Relaxed structures from a DFT study of the reaction B2H6(g) → BH3* + BH3(g) (dissociative adsorption; one BH3 stays on the Si atom) at the two atoms of one dimer (bare Si and bare Ge) on otherwise H-covered Si(001)-2×1

They can include metastable forms and reference structures, such as a clean host or a free molecule. Learned potentials proposed many of the starting structures, and made any amorphous part.

A slab (B2GeH52Si111), relaxed in r2SCAN+rVV10 with the first 64 atoms held:
166
Lattice="15.3748 0 0 0 15.3748 0 0 0 25" pbc="T T F"
H 1.922 0.789 6
H 5.766 0.789 6
H 9.609 0.789 6
H 13.453 0.789 6
H 1.922 3.055 6
H 5.766 3.055 6
H 9.609 3.055 6
H 13.453 3.055 6
H 1.922 4.633 6
H 5.766 4.633 6
H 9.609 4.633 6
H 13.453 4.633 6
H 1.922 6.899 6
H 5.766 6.899 6
H 9.609 6.899 6
H 13.453 6.899 6
H 1.922 8.476 6
H 5.766 8.476 6
H 9.609 8.476 6
H 13.453 8.476 6
H 1.922 10.742 6
H 5.766 10.742 6
H 9.609 10.742 6
H 13.453 10.742 6
H 1.922 12.32 6
H 5.766 12.32 6
H 9.609 12.32 6
H 13.453 12.32 6
H 1.922 14.586 6
H 5.766 14.586 6
H 9.609 14.586 6
H 13.453 14.586 6
Si 1.922 1.922 6.968
Si 5.766 1.922 6.968
Si 9.609 1.922 6.968
Si 13.453 1.922 6.968
Si 1.922 5.766 6.968
Si 5.766 5.766 6.968
Si 9.609 5.766 6.968
Si 13.453 5.766 6.968
Si 1.922 9.609 6.968
Si 5.766 9.609 6.968
Si 9.609 9.609 6.968
Si 13.453 9.609 6.968
Si 1.922 13.453 6.968
Si 5.766 13.453 6.968
Si 9.609 13.453 6.968
Si 13.453 13.453 6.968
Si 0 1.922 8.327
Si 3.844 1.922 8.327
Si 7.687 1.922 8.327
Si 11.531 1.922 8.327
Si 0 5.766 8.327
Si 3.844 5.766 8.327
Si 7.687 5.766 8.327
Si 11.531 5.766 8.327
Si 0 9.609 8.327
Si 3.844 9.609 8.327
Si 7.687 9.609 8.327
Si 11.531 9.609 8.327
Si 0 13.453 8.327
Si 3.844 13.453 8.327
Si 7.687 13.453 8.327
Si 11.531 13.453 8.327
Si 3.878 0 9.685
Si 7.656 0 9.684
Si 11.565 0 9.683
Si 15.343 0 9.683
Si 3.874 3.844 9.684
Si 7.652 3.844 9.684
Si 11.563 3.844 9.684
Si 15.338 3.844 9.685
Si 3.874 7.687 9.683
Si 7.66 7.687 9.685
Si 11.571 7.687 9.683
Si 15.34 7.687 9.685
Si 3.875 11.531 9.684
Si 7.653 11.531 9.684
Si 11.565 11.532 9.682
Si 15.339 11.53 9.685
Si 1.923 -0.001 10.959
Si 9.61 0 10.958
Si 1.919 3.844 10.959
Si 9.605 3.843 10.957
Si 1.92 7.687 10.959
Si 9.616 7.69 10.956
Si 1.92 11.53 10.958
Si 9.609 11.536 10.953
Si 5.768 -0.001 11.128
Si 13.456 0 11.123
Si 5.763 3.842 11.126
Si 13.449 3.848 11.129
Si 5.766 7.688 11.119
Si 13.455 7.687 11.131
Si 5.764 11.532 11.126
Si 13.45 11.526 11.129
Si 1.922 1.922 12.274
Si 9.615 1.922 12.272
Si 1.918 5.765 12.276
Si 9.657 5.769 12.276
Si 1.918 9.608 12.276
Si 9.655 9.614 12.269
Si 1.922 13.452 12.275
Si 9.614 13.453 12.274
Si 5.766 1.922 12.53
Si 13.454 1.921 12.522
Si 5.754 5.771 12.523
Si 13.432 5.766 12.535
Si 5.758 9.603 12.523
Si 13.431 9.608 12.534
Si 5.768 13.451 12.533
Si 13.454 13.453 12.523
Si 7.799 5.74 13.743
Si 7.806 9.636 13.734
Si 0.108 1.921 13.766
Si 3.734 1.921 13.769
Si 7.801 1.918 13.765
Si 11.427 1.923 13.765
Si 0.096 5.763 13.759
Si 3.728 5.768 13.778
Si 11.423 5.835 13.811
Si 11.421 9.541 13.807
Si 0.096 9.611 13.758
Si 3.729 9.605 13.776
Si 7.803 13.448 13.771
Si 11.427 13.45 13.766
Si 0.108 13.452 13.766
Si 3.735 13.452 13.769
Si 8.71 7.695 14.685
Si 0.716 -0.001 14.986
Si 3.124 -0.001 14.988
Si 10.823 -0.001 14.983
Si 0.711 3.846 14.985
Si 3.12 3.841 14.989
Si 8.446 3.836 14.975
Si 10.854 3.863 14.97
Si 0.686 7.688 14.976
Si 3.087 7.688 14.989
Si 0.712 11.527 14.984
Si 3.121 11.531 14.989
Si 8.444 11.528 14.984
Si 10.852 11.51 14.97
Si 8.415 15.373 14.989
Ge 11.056 7.689 15.393
H 5.956 7.785 15.932
H 0.182 -0.001 16.38
H 3.66 0 16.382
H 7.878 0.002 16.383
H 11.355 0.002 16.378
H 0.178 3.844 16.38
H 3.658 3.843 16.383
H 11.354 3.837 16.378
H 7.885 3.861 16.363
H 0.157 7.688 16.373
H 3.582 7.686 16.398
H 7.991 7.746 16.433
H 0.179 11.527 16.379
H 3.658 11.526 16.383
H 7.888 11.496 16.371
H 11.361 11.535 16.375
H 6.817 6.055 16.639
B 6.832 7.353 16.598
B 6.637 6.262 17.94
H 6.587 7.586 17.865
H 5.544 5.879 18.204
H 7.609 5.932 18.532

A slab (B2GeH52Si111), relaxed in r2SCAN+rVV10 with the first 64 atoms held:
166
Lattice="15.3748 0 0 0 15.3748 0 0 0 25" pbc="T T F"
H 1.922 0.789 6
H 5.766 0.789 6
H 9.609 0.789 6
H 13.453 0.789 6
H 1.922 3.055 6
H 5.766 3.055 6
H 9.609 3.055 6
H 13.453 3.055 6
H 1.922 4.633 6
H 5.766 4.633 6
H 9.609 4.633 6
H 13.453 4.633 6
H 1.922 6.899 6
H 5.766 6.899 6
H 9.609 6.899 6
H 13.453 6.899 6
H 1.922 8.476 6
H 5.766 8.476 6
H 9.609 8.476 6
H 13.453 8.476 6
H 1.922 10.742 6
H 5.766 10.742 6
H 9.609 10.742 6
H 13.453 10.742 6
H 1.922 12.32 6
H 5.766 12.32 6
H 9.609 12.32 6
H 13.453 12.32 6
H 1.922 14.586 6
H 5.766 14.586 6
H 9.609 14.586 6
H 13.453 14.586 6
Si 1.922 1.922 6.968
Si 5.766 1.922 6.968
Si 9.609 1.922 6.968
Si 13.453 1.922 6.968
Si 1.922 5.766 6.968
Si 5.766 5.766 6.968
Si 9.609 5.766 6.968
Si 13.453 5.766 6.968
Si 1.922 9.609 6.968
Si 5.766 9.609 6.968
Si 9.609 9.609 6.968
Si 13.453 9.609 6.968
Si 1.922 13.453 6.968
Si 5.766 13.453 6.968
Si 9.609 13.453 6.968
Si 13.453 13.453 6.968
Si 0 1.922 8.327
Si 3.844 1.922 8.327
Si 7.687 1.922 8.327
Si 11.531 1.922 8.327
Si 0 5.766 8.327
Si 3.844 5.766 8.327
Si 7.687 5.766 8.327
Si 11.531 5.766 8.327
Si 0 9.609 8.327
Si 3.844 9.609 8.327
Si 7.687 9.609 8.327
Si 11.531 9.609 8.327
Si 0 13.453 8.327
Si 3.844 13.453 8.327
Si 7.687 13.453 8.327
Si 11.531 13.453 8.327
Si 3.878 0 9.685
Si 7.656 0 9.684
Si 11.566 0 9.683
Si 15.343 0 9.682
Si 3.873 3.843 9.684
Si 7.653 3.843 9.682
Si 11.563 3.844 9.686
Si 15.337 3.845 9.687
Si 3.874 7.687 9.683
Si 7.661 7.687 9.685
Si 11.57 7.686 9.684
Si 15.339 7.687 9.685
Si 3.873 11.532 9.683
Si 7.654 11.532 9.682
Si 11.567 11.532 9.683
Si 15.337 11.53 9.686
Si 1.922 0 10.958
Si 9.611 -0.001 10.957
Si 1.919 3.845 10.959
Si 9.605 3.844 10.957
Si 1.921 7.687 10.959
Si 9.616 7.687 10.959
Si 1.919 11.53 10.958
Si 9.61 11.536 10.951
Si 5.768 -0.001 11.128
Si 13.456 -0.001 11.123
Si 5.763 3.84 11.122
Si 13.448 3.852 11.134
Si 5.767 7.686 11.118
Si 13.455 7.687 11.134
Si 5.764 11.536 11.12
Si 13.45 11.523 11.134
Si 1.922 1.922 12.274
Si 9.615 1.922 12.27
Si 1.918 5.766 12.277
Si 9.646 5.767 12.281
Si 1.918 9.608 12.275
Si 9.655 9.614 12.268
Si 1.922 13.453 12.274
Si 9.614 13.453 12.273
Si 5.766 1.923 12.53
Si 13.455 1.921 12.522
Si 5.756 5.765 12.519
Si 13.432 5.772 12.545
Si 5.756 9.608 12.512
Si 13.432 9.603 12.545
Si 5.768 13.452 12.531
Si 13.454 13.453 12.524
Si 7.799 9.644 13.725
Si 0.109 1.922 13.766
Si 3.734 1.922 13.768
Si 7.802 1.918 13.764
Si 11.428 1.921 13.763
Si 7.789 5.737 13.753
Si 0.102 5.768 13.767
Si 3.733 5.764 13.773
Si 11.414 5.835 13.815
Si 11.414 9.541 13.814
Si 0.103 9.607 13.766
Si 3.734 9.611 13.767
Si 7.802 13.448 13.77
Si 11.426 13.449 13.766
Si 0.109 13.452 13.767
Si 3.735 13.453 13.767
Si 8.691 7.694 14.664
Si 0.717 -0.001 14.986
Si 3.125 -0.001 14.987
Si 10.822 -0.001 14.983
Si 0.713 3.845 14.985
Si 3.122 3.841 14.99
Si 8.448 3.833 14.976
Si 10.854 3.86 14.969
Si 0.715 7.688 14.988
Si 3.123 7.689 14.985
Si 0.715 11.528 14.985
Si 3.124 11.532 14.986
Si 8.44 11.529 14.984
Si 10.847 11.513 14.974
Si 8.414 15.372 14.988
Ge 11.025 7.687 15.397
H 7.607 7.969 16.243
H 0.183 -0.001 16.381
H 3.662 0 16.381
H 7.877 0.002 16.382
H 11.355 0.001 16.378
H 0.182 3.841 16.381
H 3.655 3.84 16.384
H 7.903 3.842 16.37
H 11.357 3.832 16.376
H 0.189 7.689 16.386
H 3.659 7.695 16.382
H 0.185 11.531 16.381
H 3.661 11.53 16.38
H 7.88 11.493 16.369
H 11.356 11.539 16.378
H 5.868 5.767 16.568
H 7.785 6.149 17.219
B 7.598 7.428 17.344
B 6.488 6.102 17.523
H 6.344 7.411 17.703
H 8.285 7.882 18.193
H 6.386 5.574 18.581

A slab (B2GeH52Si111), relaxed in r2SCAN+rVV10 with the first 64 atoms held:
166
Lattice="15.3748 0 0 0 15.3748 0 0 0 25" pbc="T T F"
H 1.922 0.789 6
H 5.766 0.789 6
H 9.609 0.789 6
H 13.453 0.789 6
H 1.922 3.055 6
H 5.766 3.055 6
H 9.609 3.055 6
H 13.453 3.055 6
H 1.922 4.633 6
H 5.766 4.633 6
H 9.609 4.633 6
H 13.453 4.633 6
H 1.922 6.899 6
H 5.766 6.899 6
H 9.609 6.899 6
H 13.453 6.899 6
H 1.922 8.476 6
H 5.766 8.476 6
H 9.609 8.476 6
H 13.453 8.476 6
H 1.922 10.742 6
H 5.766 10.742 6
H 9.609 10.742 6
H 13.453 10.742 6
H 1.922 12.32 6
H 5.766 12.32 6
H 9.609 12.32 6
H 13.453 12.32 6
H 1.922 14.586 6
H 5.766 14.586 6
H 9.609 14.586 6
H 13.453 14.586 6
Si 1.922 1.922 6.968
Si 5.766 1.922 6.968
Si 9.609 1.922 6.968
Si 13.453 1.922 6.968
Si 1.922 5.766 6.968
Si 5.766 5.766 6.968
Si 9.609 5.766 6.968
Si 13.453 5.766 6.968
Si 1.922 9.609 6.968
Si 5.766 9.609 6.968
Si 9.609 9.609 6.968
Si 13.453 9.609 6.968
Si 1.922 13.453 6.968
Si 5.766 13.453 6.968
Si 9.609 13.453 6.968
Si 13.453 13.453 6.968
Si 0 1.922 8.327
Si 3.844 1.922 8.327
Si 7.687 1.922 8.327
Si 11.531 1.922 8.327
Si 0 5.766 8.327
Si 3.844 5.766 8.327
Si 7.687 5.766 8.327
Si 11.531 5.766 8.327
Si 0 9.609 8.327
Si 3.844 9.609 8.327
Si 7.687 9.609 8.327
Si 11.531 9.609 8.327
Si 0 13.453 8.327
Si 3.844 13.453 8.327
Si 7.687 13.453 8.327
Si 11.531 13.453 8.327
Si 3.879 0 9.686
Si 7.656 0 9.684
Si 11.566 0 9.683
Si 15.345 0 9.682
Si 3.873 3.844 9.684
Si 7.649 3.843 9.682
Si 11.564 3.844 9.684
Si 15.338 3.845 9.686
Si 3.875 7.687 9.684
Si 7.661 7.687 9.687
Si 11.571 7.687 9.684
Si 15.341 7.687 9.685
Si 3.873 11.531 9.684
Si 7.65 11.532 9.681
Si 11.564 11.531 9.683
Si 15.338 11.53 9.686
Si 9.604 11.536 10.95
Si 1.923 0.001 10.958
Si 1.92 3.846 10.96
Si 9.604 3.839 10.95
Si 1.922 7.687 10.96
Si 9.618 7.687 10.961
Si 1.919 11.531 10.959
Si 9.611 15.373 10.957
Si 5.769 0 11.129
Si 13.457 0 11.121
Si 5.762 3.842 11.126
Si 13.45 3.849 11.131
Si 5.768 7.686 11.121
Si 13.456 7.687 11.131
Si 5.762 11.534 11.124
Si 13.449 11.526 11.131
Si 1.924 1.923 12.274
Si 9.615 1.92 12.27
Si 1.922 5.767 12.278
Si 9.649 5.76 12.275
Si 1.92 9.609 12.276
Si 9.649 9.615 12.272
Si 1.923 13.453 12.274
Si 9.613 13.452 12.273
Si 5.768 1.923 12.532
Si 13.457 1.92 12.522
Si 5.756 5.768 12.525
Si 13.439 5.769 12.539
Si 5.755 9.606 12.521
Si 13.438 9.606 12.538
Si 5.768 13.451 12.532
Si 13.455 13.454 12.523
Si 0.11 1.923 13.767
Si 3.735 1.924 13.77
Si 7.805 1.921 13.766
Si 11.43 1.92 13.761
Si 7.791 5.73 13.758
Si 0.103 5.767 13.765
Si 3.732 5.768 13.78
Si 11.422 5.818 13.806
Si 0.101 9.61 13.763
Si 3.73 9.61 13.775
Si 7.791 9.642 13.751
Si 11.42 9.557 13.807
Si 7.803 13.448 13.77
Si 0.11 13.453 13.766
Si 3.735 13.454 13.768
Si 11.428 13.451 13.763
Si 8.763 7.688 14.561
Si 0.718 0 14.986
Si 3.126 0.001 14.988
Si 10.823 -0.001 14.981
Si 0.715 3.846 14.987
Si 3.124 3.843 14.993
Si 8.452 3.831 14.989
Si 10.857 3.853 14.974
Si 0.7 7.69 14.986
Si 3.108 7.691 14.992
Si 0.714 11.53 14.986
Si 3.122 11.535 14.989
Si 8.446 11.534 14.993
Si 10.852 11.519 14.977
Si 8.415 15.373 14.988
Ge 11.036 7.687 15.362
H 5.81 5.963 16.275
H 0.183 0 16.38
H 3.662 0 16.382
H 7.879 0.001 16.381
H 11.358 0 16.375
H 0.18 3.843 16.381
H 3.658 3.84 16.387
H 7.904 3.844 16.377
H 11.371 3.831 16.376
H 0.167 7.691 16.38
H 3.624 7.7 16.394
H 0.18 11.531 16.38
H 3.657 11.536 16.384
H 7.891 11.506 16.378
H 11.367 11.542 16.379
H 6.613 7.867 16.452
B 6.39 6.786 16.909
H 7.504 6.265 17.368
H 5.803 6.939 18.073
B 6.918 6.42 18.538
H 6.685 5.346 18.989
H 7.5 7.253 19.15

A slab (BGeH49Si111), relaxed in r2SCAN+rVV10 with the first 64 atoms held:
162
Lattice="15.3748 0 0 0 15.3748 0 0 0 25" pbc="T T F"
H 1.922 0.789 6
H 5.766 0.789 6
H 9.609 0.789 6
H 13.453 0.789 6
H 1.922 3.055 6
H 5.766 3.055 6
H 9.609 3.055 6
H 13.453 3.055 6
H 1.922 4.633 6
H 5.766 4.633 6
H 9.609 4.633 6
H 13.453 4.633 6
H 1.922 6.899 6
H 5.766 6.899 6
H 9.609 6.899 6
H 13.453 6.899 6
H 1.922 8.476 6
H 5.766 8.476 6
H 9.609 8.476 6
H 13.453 8.476 6
H 1.922 10.742 6
H 5.766 10.742 6
H 9.609 10.742 6
H 13.453 10.742 6
H 1.922 12.32 6
H 5.766 12.32 6
H 9.609 12.32 6
H 13.453 12.32 6
H 1.922 14.586 6
H 5.766 14.586 6
H 9.609 14.586 6
H 13.453 14.586 6
Si 1.922 1.922 6.968
Si 5.766 1.922 6.968
Si 9.609 1.922 6.968
Si 13.453 1.922 6.968
Si 1.922 5.766 6.968
Si 5.766 5.766 6.968
Si 9.609 5.766 6.968
Si 13.453 5.766 6.968
Si 1.922 9.609 6.968
Si 5.766 9.609 6.968
Si 9.609 9.609 6.968
Si 13.453 9.609 6.968
Si 1.922 13.453 6.968
Si 5.766 13.453 6.968
Si 9.609 13.453 6.968
Si 13.453 13.453 6.968
Si 0 1.922 8.327
Si 3.844 1.922 8.327
Si 7.687 1.922 8.327
Si 11.531 1.922 8.327
Si 0 5.766 8.327
Si 3.844 5.766 8.327
Si 7.687 5.766 8.327
Si 11.531 5.766 8.327
Si 0 9.609 8.327
Si 3.844 9.609 8.327
Si 7.687 9.609 8.327
Si 11.531 9.609 8.327
Si 0 13.453 8.327
Si 3.844 13.453 8.327
Si 7.687 13.453 8.327
Si 11.531 13.453 8.327
Si 3.874 0 9.683
Si 7.65 0 9.684
Si 11.563 0 9.685
Si 15.341 0 9.686
Si 3.877 3.843 9.683
Si 7.654 3.847 9.689
Si 11.566 3.844 9.683
Si 15.349 3.842 9.681
Si 3.876 7.687 9.683
Si 7.646 7.687 9.685
Si 11.561 7.687 9.684
Si 15.346 7.687 9.683
Si 3.877 11.531 9.683
Si 7.654 11.528 9.688
Si 11.566 11.53 9.683
Si 15.349 11.533 9.681
Si 1.921 0 10.959
Si 9.606 0 10.955
Si 1.925 3.844 10.96
Si 9.616 3.841 10.962
Si 1.923 7.687 10.961
Si 9.604 7.687 10.955
Si 1.925 11.531 10.96
Si 9.616 11.534 10.962
Si 5.761 0 11.125
Si 13.45 0 11.128
Si 5.761 3.845 11.129
Si 13.459 3.833 11.117
Si 5.758 7.687 11.132
Si 13.452 7.687 11.119
Si 5.761 11.53 11.128
Si 13.459 11.542 11.117
Si 1.921 1.922 12.275
Si 9.603 1.918 12.276
Si 1.927 5.765 12.276
Si 9.569 5.774 12.284
Si 1.927 9.61 12.276
Si 9.569 9.601 12.284
Si 1.921 13.453 12.275
Si 9.603 13.457 12.276
Si 5.76 1.921 12.526
Si 13.452 1.921 12.532
Si 5.759 5.764 12.532
Si 13.477 5.758 12.508
Si 5.759 9.611 12.532
Si 13.477 9.616 12.508
Si 5.76 13.454 12.526
Si 13.452 13.454 12.533
Si 11.456 5.694 13.745
Si 11.456 9.681 13.745
Si 0.11 1.921 13.77
Si 3.732 1.923 13.77
Si 7.789 1.925 13.766
Si 11.415 1.916 13.768
Si 0.116 5.762 13.769
Si 3.732 5.77 13.778
Si 7.771 5.803 13.796
Si 0.116 9.612 13.769
Si 3.732 9.605 13.778
Si 7.771 9.572 13.796
Si 7.789 13.449 13.766
Si 0.11 13.453 13.77
Si 3.732 13.452 13.77
Si 11.415 13.459 13.768
Ge 10.54 7.688 14.637
Si 0.717 0 14.99
Si 3.126 0 14.989
Si 8.392 0 14.985
Si 10.801 0 14.992
Si 0.719 3.841 14.991
Si 3.128 3.844 14.993
Si 10.77 3.822 14.994
Si 8.363 3.856 14.989
Si 0.713 7.687 14.986
Si 3.121 7.687 15.004
Si 0.719 11.534 14.991
Si 3.128 11.531 14.993
Si 8.364 11.519 14.99
Si 10.77 11.553 14.995
Si 8.158 7.687 15.184
H 0.179 0 16.382
H 3.66 0 16.382
H 7.858 0 16.379
H 11.339 0 16.384
H 0.176 3.843 16.381
H 3.661 3.84 16.386
H 7.849 3.827 16.387
H 11.333 3.857 16.375
H 0.162 7.687 16.373
H 3.632 7.688 16.402
H 0.176 11.53 16.381
H 3.661 11.536 16.386
H 7.849 11.548 16.387
H 11.334 11.519 16.375
H 6.235 7.675 16.729
B 7.415 7.687 17.049
H 7.78 6.666 17.581
H 7.762 8.72 17.571

A slab (BGeH49Si111), relaxed in r2SCAN+rVV10 with the first 64 atoms held:
162
Lattice="15.3748 0 0 0 15.3748 0 0 0 25" pbc="T T F"
H 1.922 0.789 6
H 5.766 0.789 6
H 9.609 0.789 6
H 13.453 0.789 6
H 1.922 3.055 6
H 5.766 3.055 6
H 9.609 3.055 6
H 13.453 3.055 6
H 1.922 4.633 6
H 5.766 4.633 6
H 9.609 4.633 6
H 13.453 4.633 6
H 1.922 6.899 6
H 5.766 6.899 6
H 9.609 6.899 6
H 13.453 6.899 6
H 1.922 8.476 6
H 5.766 8.476 6
H 9.609 8.476 6
H 13.453 8.476 6
H 1.922 10.742 6
H 5.766 10.742 6
H 9.609 10.742 6
H 13.453 10.742 6
H 1.922 12.32 6
H 5.766 12.32 6
H 9.609 12.32 6
H 13.453 12.32 6
H 1.922 14.586 6
H 5.766 14.586 6
H 9.609 14.586 6
H 13.453 14.586 6
Si 1.922 1.922 6.968
Si 5.766 1.922 6.968
Si 9.609 1.922 6.968
Si 13.453 1.922 6.968
Si 1.922 5.766 6.968
Si 5.766 5.766 6.968
Si 9.609 5.766 6.968
Si 13.453 5.766 6.968
Si 1.922 9.609 6.968
Si 5.766 9.609 6.968
Si 9.609 9.609 6.968
Si 13.453 9.609 6.968
Si 1.922 13.453 6.968
Si 5.766 13.453 6.968
Si 9.609 13.453 6.968
Si 13.453 13.453 6.968
Si 0 1.922 8.327
Si 3.844 1.922 8.327
Si 7.687 1.922 8.327
Si 11.531 1.922 8.327
Si 0 5.766 8.327
Si 3.844 5.766 8.327
Si 7.687 5.766 8.327
Si 11.531 5.766 8.327
Si 0 9.609 8.327
Si 3.844 9.609 8.327
Si 7.687 9.609 8.327
Si 11.531 9.609 8.327
Si 0 13.453 8.327
Si 3.844 13.453 8.327
Si 7.687 13.453 8.327
Si 11.531 13.453 8.327
Si 7.657 0 9.683
Si 11.571 -0.001 9.68
Si 15.348 -0.001 9.68
Si 3.862 3.841 9.68
Si 7.648 3.845 9.684
Si 15.329 3.844 9.684
Si 11.54 3.855 9.704
Si 3.874 7.684 9.684
Si 7.659 7.686 9.686
Si 11.57 7.681 9.688
Si 15.34 7.687 9.684
Si 3.879 11.531 9.683
Si 7.659 11.532 9.681
Si 11.582 11.536 9.673
Si 15.346 11.53 9.685
Si 3.88 15.373 9.685
Si 9.616 0.011 10.948
Si 9.628 11.563 10.931
Si 1.91 3.839 10.957
Si 9.573 3.888 11.001
Si 1.92 7.684 10.959
Si 9.612 7.71 10.965
Si 1.927 11.526 10.959
Si 1.926 15.371 10.958
Si 5.753 3.82 11.111
Si 13.441 3.849 11.132
Si 5.769 7.678 11.122
Si 13.458 7.684 11.133
Si 5.769 11.525 11.122
Si 13.46 11.524 11.128
Si 5.77 15.364 11.128
Si 13.462 15.371 11.118
Si 9.682 9.653 12.236
Si 1.924 1.917 12.273
Si 9.62 1.929 12.264
Si 1.909 5.76 12.272
Si 1.928 9.605 12.277
Si 1.928 13.448 12.273
Si 9.624 13.466 12.268
Si 9.623 5.835 12.354
Si 5.766 1.91 12.53
Si 13.461 1.915 12.516
Si 5.73 5.738 12.502
Si 13.432 5.765 12.542
Si 5.762 9.599 12.519
Si 13.444 9.605 12.534
Si 5.773 13.441 12.532
Si 13.462 13.451 12.519
Si 7.839 9.649 13.673
Si 0.111 1.916 13.766
Si 3.735 1.916 13.77
Si 7.811 1.879 13.752
Si 11.437 1.912 13.754
Si 7.709 5.675 13.841
Si 0.098 5.762 13.767
Si 3.717 5.756 13.768
Si 11.431 5.832 13.837
Si 11.431 9.539 13.795
Si 0.108 9.604 13.76
Si 3.739 9.599 13.778
Si 0.115 13.447 13.765
Si 3.74 13.445 13.769
Si 7.813 13.429 13.763
Si 11.437 13.447 13.76
Si 8.709 7.752 14.728
Si 0.711 3.84 14.986
Si 3.12 3.835 14.99
Si 8.47 3.76 14.992
Si 10.87 3.841 14.97
Si 0.712 7.684 14.983
Si 3.115 7.677 14.991
Si 0.719 11.523 14.984
Si 3.128 11.525 14.989
Si 8.459 11.511 14.976
Si 10.865 11.507 14.963
Si 8.423 15.346 14.986
Si 0.72 15.369 14.985
Si 3.128 15.367 14.987
Si 10.831 15.367 14.979
H 6.036 7.524 15.188
Ge 11.046 7.694 15.396
B 6.966 6.863 15.539
H 7.815 7.607 16.164
H 6.807 5.96 16.302
H 11.366 0.002 16.372
H 0.177 3.834 16.38
H 3.659 3.843 16.382
H 7.925 3.761 16.38
H 11.373 3.808 16.376
H 0.175 7.687 16.376
H 3.635 7.668 16.388
H 0.184 11.526 16.378
H 3.662 11.528 16.383
H 7.892 11.47 16.356
H 11.377 11.533 16.366
H 0.185 15.368 16.379
H 3.664 15.371 16.381
H 7.882 15.363 16.377

A slab (BGeH49Si111), relaxed in r2SCAN+rVV10 with the first 64 atoms held:
162
Lattice="15.3748 0 0 0 15.3748 0 0 0 25" pbc="T T F"
H 1.922 0.789 6
H 5.766 0.789 6
H 9.609 0.789 6
H 13.453 0.789 6
H 1.922 3.055 6
H 5.766 3.055 6
H 9.609 3.055 6
H 13.453 3.055 6
H 1.922 4.633 6
H 5.766 4.633 6
H 9.609 4.633 6
H 13.453 4.633 6
H 1.922 6.899 6
H 5.766 6.899 6
H 9.609 6.899 6
H 13.453 6.899 6
H 1.922 8.476 6
H 5.766 8.476 6
H 9.609 8.476 6
H 13.453 8.476 6
H 1.922 10.742 6
H 5.766 10.742 6
H 9.609 10.742 6
H 13.453 10.742 6
H 1.922 12.32 6
H 5.766 12.32 6
H 9.609 12.32 6
H 13.453 12.32 6
H 1.922 14.586 6
H 5.766 14.586 6
H 9.609 14.586 6
H 13.453 14.586 6
Si 1.922 1.922 6.968
Si 5.766 1.922 6.968
Si 9.609 1.922 6.968
Si 13.453 1.922 6.968
Si 1.922 5.766 6.968
Si 5.766 5.766 6.968
Si 9.609 5.766 6.968
Si 13.453 5.766 6.968
Si 1.922 9.609 6.968
Si 5.766 9.609 6.968
Si 9.609 9.609 6.968
Si 13.453 9.609 6.968
Si 1.922 13.453 6.968
Si 5.766 13.453 6.968
Si 9.609 13.453 6.968
Si 13.453 13.453 6.968
Si 0 1.922 8.327
Si 3.844 1.922 8.327
Si 7.687 1.922 8.327
Si 11.531 1.922 8.327
Si 0 5.766 8.327
Si 3.844 5.766 8.327
Si 7.687 5.766 8.327
Si 11.531 5.766 8.327
Si 0 9.609 8.327
Si 3.844 9.609 8.327
Si 7.687 9.609 8.327
Si 11.531 9.609 8.327
Si 0 13.453 8.327
Si 3.844 13.453 8.327
Si 7.687 13.453 8.327
Si 11.531 13.453 8.327
Si 3.876 0 9.683
Si 7.654 0 9.684
Si 11.562 0 9.685
Si 15.341 0 9.685
Si 3.877 3.844 9.684
Si 7.649 3.841 9.678
Si 11.567 3.841 9.678
Si 15.345 3.843 9.682
Si 3.881 7.687 9.688
Si 7.661 7.687 9.693
Si 11.556 7.687 9.691
Si 15.34 7.687 9.689
Si 3.877 11.531 9.684
Si 7.649 11.534 9.678
Si 11.567 11.533 9.679
Si 15.345 11.532 9.682
Si 9.607 3.832 10.937
Si 9.607 11.543 10.937
Si 1.921 0 10.958
Si 9.608 0 10.96
Si 1.923 3.844 10.959
Si 1.923 7.687 10.959
Si 9.61 7.687 10.986
Si 1.923 11.531 10.959
Si 5.764 0 11.124
Si 13.452 0 11.127
Si 5.765 3.844 11.126
Si 13.456 3.838 11.12
Si 5.77 7.687 11.135
Si 13.445 7.687 11.132
Si 5.765 11.53 11.126
Si 13.456 11.537 11.12
Si 1.921 1.922 12.274
Si 9.606 1.924 12.269
Si 9.595 5.734 12.273
Si 1.925 5.765 12.275
Si 1.925 9.609 12.275
Si 9.595 9.641 12.273
Si 1.922 13.453 12.274
Si 9.606 13.451 12.269
Si 5.764 1.922 12.525
Si 13.453 1.921 12.529
Si 5.772 5.76 12.536
Si 13.463 5.756 12.526
Si 5.772 9.614 12.536
Si 13.463 9.619 12.527
Si 5.764 13.453 12.525
Si 13.453 13.453 12.529
Si 0.11 1.922 13.769
Si 3.734 1.922 13.767
Si 7.794 1.922 13.764
Si 11.417 1.914 13.764
Si 11.426 5.667 13.751
Si 0.115 5.763 13.772
Si 3.737 5.765 13.77
Si 7.8 5.752 13.787
Si 0.115 9.611 13.772
Si 3.737 9.61 13.77
Si 7.8 9.623 13.787
Si 11.426 9.708 13.751
Si 0.11 13.453 13.769
Si 3.734 13.453 13.767
Si 7.794 13.453 13.764
Si 11.417 13.461 13.764
Ge 10.701 7.687 14.762
Si 0.718 0 14.988
Si 3.126 0 14.987
Si 8.4 0 14.981
Si 10.807 0 14.983
Si 0.72 3.841 14.991
Si 3.128 3.843 14.989
Si 8.389 3.828 15.01
Si 10.794 3.801 15.022
Si 0.719 7.687 14.99
Si 3.128 7.687 14.989
Si 8.303 7.687 15.011
Si 0.72 11.534 14.991
Si 3.128 11.532 14.989
Si 8.389 11.547 15.01
Si 10.794 11.574 15.022
H 0.182 0 16.382
H 3.662 0 16.381
H 7.864 0 16.374
H 11.347 0 16.375
H 0.183 3.842 16.384
H 3.664 3.841 16.383
H 7.851 3.81 16.402
H 11.354 3.813 16.404
H 0.182 7.687 16.383
H 3.661 7.688 16.383
H 10.81 7.688 16.436
H 0.183 11.533 16.384
H 3.664 11.534 16.383
H 7.851 11.564 16.402
H 11.354 11.563 16.404
B 9.403 7.687 16.729
H 9.4 6.644 17.319
H 9.399 8.73 17.319
